Relaxed surfaces of TiAgS2 (P63/mmc)

Miller indices refer to the conventional cell with roughly a = 3.4 Å, c = 15.4 Å. A slab's termination, or an adsorbate's site, needn't be the most stable one. Unless it was free, the lattice is the bulk crystal's, which may come from another functional.

A (10-10) slab (8 Ag, 16 S and 8 Ti atoms), relaxed in r2SCAN:
32
Lattice="3.3999 0 0 0 15.3823 0 0 0 25.4961" pbc="T T F"
S 0 9.121 7.355
S 0 13.953 7.355
Ag 0 11.537 7.757
Ti 1.7 7.929 8.551
Ti 1.7 15.144 8.551
S 0 1.382 9.189
S 0 6.309 9.189
Ag 0 3.846 9.712
S 1.7 9.171 10.446
Ag 1.7 11.537 10.411
S 1.7 13.902 10.446
Ti 0 0.011 11.366
Ti 0 7.68 11.366
S 1.7 1.47 12.229
Ag 1.7 3.846 12.229
S 1.7 6.221 12.229
S 0 9.161 13.267
Ag 0 11.537 13.267
S 0 13.912 13.267
Ti 1.7 7.702 14.13
Ti 1.7 15.371 14.13
S 0 1.48 15.05
S 0 6.211 15.05
Ag 0 3.846 15.085
Ag 1.7 11.537 15.784
S 1.7 9.073 16.307
S 1.7 14 16.307
Ti 0 0.238 16.945
Ti 0 7.453 16.945
Ag 1.7 3.846 17.739
S 1.7 1.43 18.141
S 1.7 6.262 18.141

A (0001) slab (4 Ag, 8 S and 4 Ti atoms), relaxed in r2SCAN with the first 6 atoms held:
16
Lattice="3.3999 0 0 0 5.8888 0 0 0 27.6761" pbc="T T F"
Ti 0 0 11.196
Ti 1.7 2.944 11.196
S 0 1.963 12.635
S 1.7 4.907 12.635
Ag 0 1.963 15.041
Ag 1.7 4.907 15.041
Ag 1.7 0.673 7.25
Ag 0 4.393 7.278
S 1.7 0.987 9.787
S 0 3.922 9.781
S 0 1.964 17.427
S 1.7 4.908 17.426
Ti 0 0.002 18.897
Ti 1.7 2.947 18.899
S 1.7 0.982 20.275
S 0 3.926 20.275

A (10-11) slab (8 Ag, 16 S and 8 Ti atoms), relaxed in r2SCAN with the first 12 atoms held:
32
Lattice="3.3999 0 0 1.6999 15.6615 0 0 0 26.7495" pbc="T T F"
Ti 3.4 14.001 11.476
S 3.4 7.492 12.229
Ag 3.4 9.855 12.681
S 1.7 15.23 12.711
Ti 1.7 5.893 12.922
S 3.4 12.218 13.134
Ag 3.4 1.932 13.163
S 3.4 4.295 13.616
Ti 1.7 13.447 14.368
S 1.7 6.938 15.121
Ag 1.7 9.301 15.573
S 3.4 14.677 15.603
S 3.4 13.823 7.183
Ti 1.7 14.37 8.63
S 1.7 7.906 9.176
S 1.7 0.125 9.76
Ti 3.4 6.55 10.17
Ag 1.7 10.168 10.172
S 1.7 12.672 10.22
S 1.7 4.859 10.591
Ag 1.7 2.398 10.696
Ag 1.7 1.387 15.59
Ti 3.4 5.341 15.736
S 1.7 11.689 16.214
S 1.7 3.652 16.282
Ti 3.4 13.089 17.218
Ag 3.4 8.422 17.595
S 3.4 6.011 18.239
Ti 1.7 4.318 18.443
S 1.7 13.871 18.713
Ag 3.4 0.608 18.836
S 3.4 2.931 19.413

A (20-21) slab (14 Ag, 28 S and 14 Ti atoms), relaxed in r2SCAN with the first 24 atoms held:
56
Lattice="3.3999 0 0 1.6999 30.9051 0 0 0 26.1797" pbc="T T F"
Ti 3.4 7.095 11.121
S 1.7 0.778 11.502
Ag 1.7 3.174 11.731
S 1.7 23.934 11.746
Ti 3.4 14.751 11.854
S 1.7 5.569 11.961
Ag 1.7 26.329 11.976
S 1.7 28.724 12.205
Ti 3.4 22.407 12.586
S 1.7 16.091 12.968
S 3.4 8.341 13.212
Ag 1.7 18.486 13.197
Ti 3.4 30.064 13.319
Ag 3.4 10.736 13.441
S 1.7 20.881 13.426
S 3.4 13.131 13.67
Ti 1.7 6.815 14.052
S 3.4 0.498 14.433
Ag 3.4 2.893 14.662
S 3.4 23.653 14.677
Ti 1.7 14.471 14.785
S 3.4 5.288 14.892
Ag 3.4 26.048 14.907
S 3.4 28.444 15.136
S 3.4 9.106 7.303
S 3.4 13.862 7.701
Ag 3.4 11.443 7.93
Ti 1.7 7.794 8.379
S 3.4 6.135 8.767
S 3.4 24.195 8.762
Ti 1.7 14.848 9.065
S 3.4 29.126 9.227
Ag 3.4 26.616 9.435
Ag 3.4 3.781 9.607
Ti 1.7 22.848 9.778
S 3.4 16.369 9.9
S 3.4 21.184 10.355
S 1.7 8.703 10.458
Ag 1.7 11.049 10.538
Ti 1.7 30.203 10.521
Ag 3.4 18.725 10.699
S 1.7 13.377 10.808
Ti 1.7 22.021 15.365
Ag 3.4 18.424 15.727
Ag 1.7 10.458 15.95
S 3.4 15.905 15.914
Ti 1.7 29.932 16.121
S 1.7 8.006 16.326
S 3.4 20.788 16.501
S 1.7 12.829 16.645
Ti 3.4 6.343 16.884
Ag 1.7 2.587 17.202
S 1.7 0.092 17.417
Ti 3.4 14.342 17.641
S 1.7 4.993 17.885
S 1.7 15.011 19.036

A (0001) slab (8 Ag, 16 S and 8 Ti atoms), relaxed in r2SCAN with the first 12 atoms held:
32
Lattice="3.3999 0 0 0 11.7775 0 0 0 27.6761" pbc="T T F"
Ti 0 0 11.196
Ti 1.7 2.944 11.196
Ti 0 5.889 11.196
Ti 1.7 8.833 11.196
S 0 1.963 12.635
S 1.7 4.907 12.635
S 0 7.852 12.635
S 1.7 10.796 12.635
Ag 0 1.963 15.041
Ag 1.7 4.907 15.041
Ag 0 7.852 15.041
Ag 1.7 10.796 15.041
Ag 1.7 2.124 5.844
Ag 0 3.856 7.117
Ag 1.7 5.98 7.397
Ag 0 1.069 7.699
S 1.7 0.998 9.756
S 0 3.927 9.778
S 1.7 6.871 9.772
S 0 9.824 9.79
S 0 1.955 17.429
S 1.7 4.897 17.429
S 0 7.842 17.429
S 1.7 10.786 17.428
Ti 1.7 2.934 18.899
Ti 0 5.876 18.899
Ti 1.7 8.823 18.9
Ti 0 11.773 18.898
S 1.7 0.97 20.278
S 0 3.914 20.279
S 1.7 6.86 20.276
S 0 9.806 20.275
